Relaxed structures: Fm-3m Al(100) on P42/n Zr3Ge(100)

8 cells of Al(100) on 1 of Zr3Ge(100), with [011] along [001]; the film is strained by −1.5% and −2.9% in the plane and +2.7% along its normal. The learned potential PET-MAD placed the film on the substrate, for up to three pairs of terminations. DFT then relaxed up to 6 Å on each side of the interface, with the rest of the substrate held and the rest of the film rigid, and the same atoms of each slab alone.

The interface (Al48Ge12Zr36), relaxed in r2SCAN+rVV10:
96
Lattice="5.4603 0 0 0 11.0786 0 0 0 43.2" pbc="T T F"
Ge 1.363 7.91 7.617
Zr 4.044 7.181 7.748
Ge 1.189 3.239 8.308
Zr 4.011 4.002 8.252
Zr 2.559 9.992 8.937
Zr 5.386 0.949 9.219
Zr 1.455 5.771 9.332
Zr 5.376 8.69 9.948
Ge 4.235 5.976 10.159
Zr 2.7 2.026 10.266
Zr 0.007 3.51 11.045
Ge 3.914 10.656 11.201
Zr 2.721 7.941 11.379
Zr 1.229 10.797 11.877
Zr 2.869 4.634 12.248
Zr 0.156 6.697 12.528
Ge 1.566 2.267 12.977
Zr 4.251 1.547 13.141
Zr 4.251 9.531 13.732
Ge 1.566 8.812 13.896
Zr 0.182 4.361 14.344
Zr 2.912 6.447 14.615
Zr 1.209 0.295 14.984
Zr 2.769 3.147 15.434
Ge 3.894 0.459 15.703
Zr 0.039 7.536 15.828
Zr 2.691 9.081 16.584
Ge 4.296 5.08 16.709
Zr 5.421 2.392 16.979
Zr 1.521 5.244 17.428
Zr 5.278 10.171 17.797
Zr 2.548 1.178 18.068
Ge 1.171 7.805 18.505
Zr 3.953 7.087 18.669
Zr 3.965 4.007 19.308
Ge 1.183 3.29 19.428
Zr 2.546 9.892 19.86
Zr 5.314 0.925 20.15
Zr 1.586 5.873 20.529
Zr 0.003 8.678 20.981
Ge 4.381 6.031 21.25
Zr 2.677 1.926 21.314
Zr 0.178 3.563 22.163
Ge 3.849 10.576 22.166
Zr 2.864 7.965 22.598
Zr 1.122 10.686 23.017
Zr 2.878 4.579 23.095
Zr 0.283 6.766 23.611
Al 4.382 1.532 23.701
Al 1.742 2.111 24.124
Al 4.438 9.276 24.649
Al 0.72 4.384 25.103
Al 3.097 6.443 25.175
Al 1.675 8.851 25.191
Al 0.542 0.316 25.64
Al 3.598 3.484 25.584
Al 5.272 7.349 26.706
Al 2.029 1.983 27.281
Al 4.758 1.872 27.424
Al 4.724 9.999 27.44
Al 4.913 4.733 27.489
Al 2.156 4.801 27.465
Al 2.455 7.549 27.495
Al 2.085 10.261 27.489
Al 3.47 0.571 29.421
Al 0.758 3.322 29.429
Al 0.781 6.157 29.362
Al 0.736 8.839 29.411
Al 0.742 0.549 29.459
Al 3.472 3.322 29.459
Al 3.544 6.098 29.505
Al 3.492 8.864 29.54
Al 2.128 1.943 31.511
Al 4.859 1.943 31.511
Al 2.128 4.712 31.511
Al 4.859 4.712 31.511
Al 2.128 7.482 31.511
Al 4.859 7.482 31.511
Al 2.128 10.252 31.511
Al 4.859 10.252 31.511
Al 0.761 0.557 33.564
Al 3.491 0.557 33.564
Al 0.761 3.327 33.564
Al 3.491 3.327 33.564
Al 0.761 6.096 33.564
Al 3.491 6.096 33.564
Al 0.761 8.866 33.564
Al 3.491 8.866 33.564
Al 2.127 1.94 35.627
Al 4.857 1.94 35.627
Al 2.127 4.71 35.627
Al 4.857 4.71 35.627
Al 2.127 7.48 35.627
Al 4.857 7.48 35.627
Al 2.127 10.249 35.627
Al 4.857 10.249 35.627

The strained slab of Fm-3m Al(100) alone (Al48), relaxed in r2SCAN+rVV10:
48
Lattice="5.4603 0 0 0 11.0786 0 0 0 24" pbc="T T F"
Al 0.811 0.57 6.865
Al 3.541 0.57 6.865
Al 0.811 3.339 6.865
Al 3.541 3.339 6.865
Al 0.811 6.109 6.865
Al 3.541 6.109 6.865
Al 0.811 8.879 6.865
Al 3.541 8.879 6.865
Al 2.176 1.955 8.902
Al 4.906 1.955 8.902
Al 2.176 4.724 8.902
Al 4.906 4.724 8.902
Al 2.176 7.494 8.902
Al 4.906 7.494 8.902
Al 2.176 10.264 8.902
Al 4.906 10.264 8.902
Al 0.811 0.57 10.969
Al 3.541 0.57 10.969
Al 0.811 3.339 10.969
Al 3.541 3.339 10.969
Al 0.811 6.109 10.969
Al 3.541 6.109 10.969
Al 0.811 8.879 10.969
Al 3.541 8.879 10.969
Al 2.177 1.955 13.023
Al 4.907 1.955 13.023
Al 2.177 4.724 13.023
Al 4.907 4.724 13.023
Al 2.177 7.494 13.023
Al 4.907 7.494 13.023
Al 2.177 10.264 13.023
Al 4.907 10.264 13.023
Al 0.809 0.569 15.076
Al 3.539 0.569 15.076
Al 0.809 3.339 15.076
Al 3.539 3.339 15.076
Al 0.809 6.109 15.076
Al 3.539 6.109 15.076
Al 0.809 8.878 15.076
Al 3.539 8.878 15.076
Al 2.175 1.952 17.139
Al 4.905 1.952 17.139
Al 2.175 4.722 17.139
Al 4.905 4.722 17.139
Al 2.175 7.492 17.139
Al 4.905 7.492 17.139
Al 2.175 10.261 17.139
Al 4.905 10.261 17.139

The interface (Al48Ge12Zr36), relaxed in r2SCAN+rVV10:
96
Lattice="5.4603 0 0 0 11.0786 0 0 0 40.96" pbc="T T F"
Ge 1.274 3.308 6.597
Zr 4.08 3.885 6.608
Zr 2.435 10.018 7.312
Zr 5.428 0.938 7.481
Zr 1.501 5.831 7.751
Zr 5.366 8.645 8.179
Ge 4.264 6.015 8.296
Zr 2.728 1.977 8.557
Zr 0.044 3.531 9.321
Ge 3.926 10.632 9.467
Zr 2.703 7.966 9.636
Zr 1.232 10.804 10.16
Zr 2.872 4.658 10.477
Zr 0.177 6.695 10.705
Ge 1.59 2.29 11.271
Zr 4.265 1.544 11.412
Zr 4.251 9.531 12
Ge 1.566 8.812 12.163
Zr 0.182 4.361 12.612
Zr 2.912 6.447 12.882
Zr 1.209 0.295 13.252
Zr 2.769 3.147 13.701
Ge 3.894 0.459 13.971
Zr 0.039 7.536 14.096
Zr 2.691 9.081 14.852
Ge 4.296 5.08 14.977
Zr 5.421 2.392 15.246
Zr 1.521 5.244 15.696
Zr 5.278 10.171 16.065
Zr 2.548 1.178 16.336
Ge 1.164 7.806 16.785
Zr 3.939 7.087 16.948
Zr 3.924 3.982 17.531
Ge 1.16 3.276 17.688
Zr 2.633 9.883 18.149
Zr 5.27 0.931 18.439
Zr 1.519 5.842 18.812
Zr 0.032 8.71 19.26
Ge 4.279 5.992 19.497
Zr 2.633 1.938 19.633
Zr 5.445 3.532 20.305
Ge 3.973 10.639 20.482
Zr 2.832 7.943 20.789
Zr 2.719 4.756 21.643
Zr 1.357 10.633 21.601
Zr 0.268 6.769 21.713
Ge 1.517 2.244 22.222
Zr 4.24 1.562 22.376
Al 4.377 9.36 22.728
Al 5.221 4.187 23.048
Al 3.741 6.613 23.723
Al 1.625 8.622 23.675
Al 2.922 3.393 24.245
Al 1.194 5.899 24.246
Al 2.967 0.043 24.28
Al 0.32 0.095 24.253
Al 4.526 1.776 25.927
Al 4.735 4.539 26.006
Al 2.321 7.306 26.091
Al 5.01 7.268 26.112
Al 1.773 1.694 26.168
Al 1.735 9.912 26.235
Al 4.479 9.908 26.203
Al 1.965 4.497 26.363
Al 0.507 0.334 28.213
Al 3.262 0.333 28.163
Al 0.497 3.09 28.173
Al 3.287 3.071 28.236
Al 3.352 5.873 28.203
Al 0.582 5.883 28.254
Al 0.561 8.609 28.272
Al 3.296 8.623 28.256
Al 1.92 1.707 30.275
Al 4.65 1.707 30.275
Al 1.92 4.477 30.275
Al 4.65 4.477 30.275
Al 1.92 7.246 30.275
Al 4.65 7.246 30.275
Al 1.92 10.016 30.275
Al 4.65 10.016 30.275
Al 0.552 0.322 32.329
Al 3.282 0.322 32.329
Al 0.552 3.091 32.329
Al 3.282 3.091 32.329
Al 0.552 5.861 32.329
Al 3.282 5.861 32.329
Al 0.552 8.631 32.329
Al 3.282 8.631 32.329
Al 1.918 1.705 34.392
Al 4.648 1.705 34.392
Al 1.918 4.474 34.392
Al 4.648 4.474 34.392
Al 1.918 7.244 34.392
Al 4.648 7.244 34.392
Al 1.918 10.014 34.392
Al 4.648 10.014 34.392

The interface (Al48Ge12Zr36), relaxed in r2SCAN+rVV10:
96
Lattice="5.4603 0 0 0 11.0786 0 0 0 40.96" pbc="T T F"
Zr 2.363 10.204 6.716
Zr 5.452 0.844 6.937
Zr 1.574 5.7 7.293
Zr 5.414 8.619 7.604
Ge 4.33 5.969 7.745
Zr 2.675 2.034 7.955
Zr 0.001 3.552 8.683
Ge 3.917 10.636 8.876
Zr 2.723 7.969 8.991
Zr 1.23 10.785 9.596
Zr 2.851 4.67 9.946
Zr 0.242 6.699 10.134
Ge 1.566 2.291 10.654
Zr 4.249 1.547 10.793
Zr 4.247 9.521 11.413
Ge 1.577 8.795 11.573
Zr 0.182 4.361 12.02
Zr 2.912 6.447 12.29
Zr 1.209 0.295 12.659
Zr 2.769 3.147 13.109
Ge 3.894 0.459 13.379
Zr 0.039 7.536 13.504
Zr 2.691 9.081 14.259
Ge 4.296 5.08 14.384
Zr 5.421 2.392 14.654
Zr 1.521 5.244 15.104
Zr 5.278 10.171 15.473
Zr 2.548 1.178 15.743
Ge 1.164 7.806 16.192
Zr 3.939 7.087 16.356
Zr 3.939 3.992 16.947
Ge 1.164 3.272 17.11
Zr 2.555 9.914 17.547
Zr 5.249 0.929 17.81
Zr 1.497 5.833 18.209
Zr 5.427 8.704 18.635
Zr 2.658 1.991 19.049
Ge 4.281 5.999 18.955
Zr 5.446 3.513 19.747
Ge 3.928 10.662 19.897
Zr 2.763 7.995 20.091
Zr 1.225 10.813 20.685
Zr 2.665 4.706 20.994
Zr 0.276 6.7 21.298
Ge 1.495 2.252 21.706
Zr 4.215 1.525 21.922
Zr 4.326 9.408 22.319
Al 4.996 4.282 22.437
Ge 1.674 8.957 22.655
Al 3.279 6.802 22.797
Al 1.442 5.265 23.85
Al 2.913 2.939 24.012
Al 2.909 0.072 24.089
Al 0.221 11.03 24.054
Al 0.095 7.662 24.203
Al 0.172 2.617 24.307
Al 4.256 9.464 25.9
Al 1.551 1.156 26.132
Al 1.55 9.411 26.063
Al 4.26 1.169 26.229
Al 1.57 3.928 26.201
Al 4.279 3.947 26.228
Al 1.513 6.644 26.173
Al 4.18 6.66 26.208
Al 0.157 10.812 28.149
Al 0.176 2.529 28.246
Al 2.896 2.517 28.228
Al 0.168 5.309 28.218
Al 2.889 5.301 28.243
Al 0.151 8.082 28.179
Al 2.89 8.08 28.17
Al 2.894 10.807 28.184
Al 1.528 1.145 30.268
Al 4.258 1.145 30.268
Al 1.528 3.915 30.268
Al 4.258 3.915 30.268
Al 1.528 6.684 30.268
Al 4.258 6.684 30.268
Al 1.528 9.454 30.268
Al 4.258 9.454 30.268
Al 0.161 2.529 32.322
Al 2.891 2.529 32.322
Al 0.161 5.299 32.322
Al 2.891 5.299 32.322
Al 0.161 8.069 32.322
Al 2.891 8.069 32.322
Al 0.161 10.838 32.322
Al 2.891 10.838 32.322
Al 1.526 1.143 34.384
Al 4.256 1.143 34.384
Al 1.526 3.912 34.384
Al 4.256 3.912 34.384
Al 1.526 6.682 34.384
Al 4.256 6.682 34.384
Al 1.526 9.452 34.384
Al 4.256 9.452 34.384
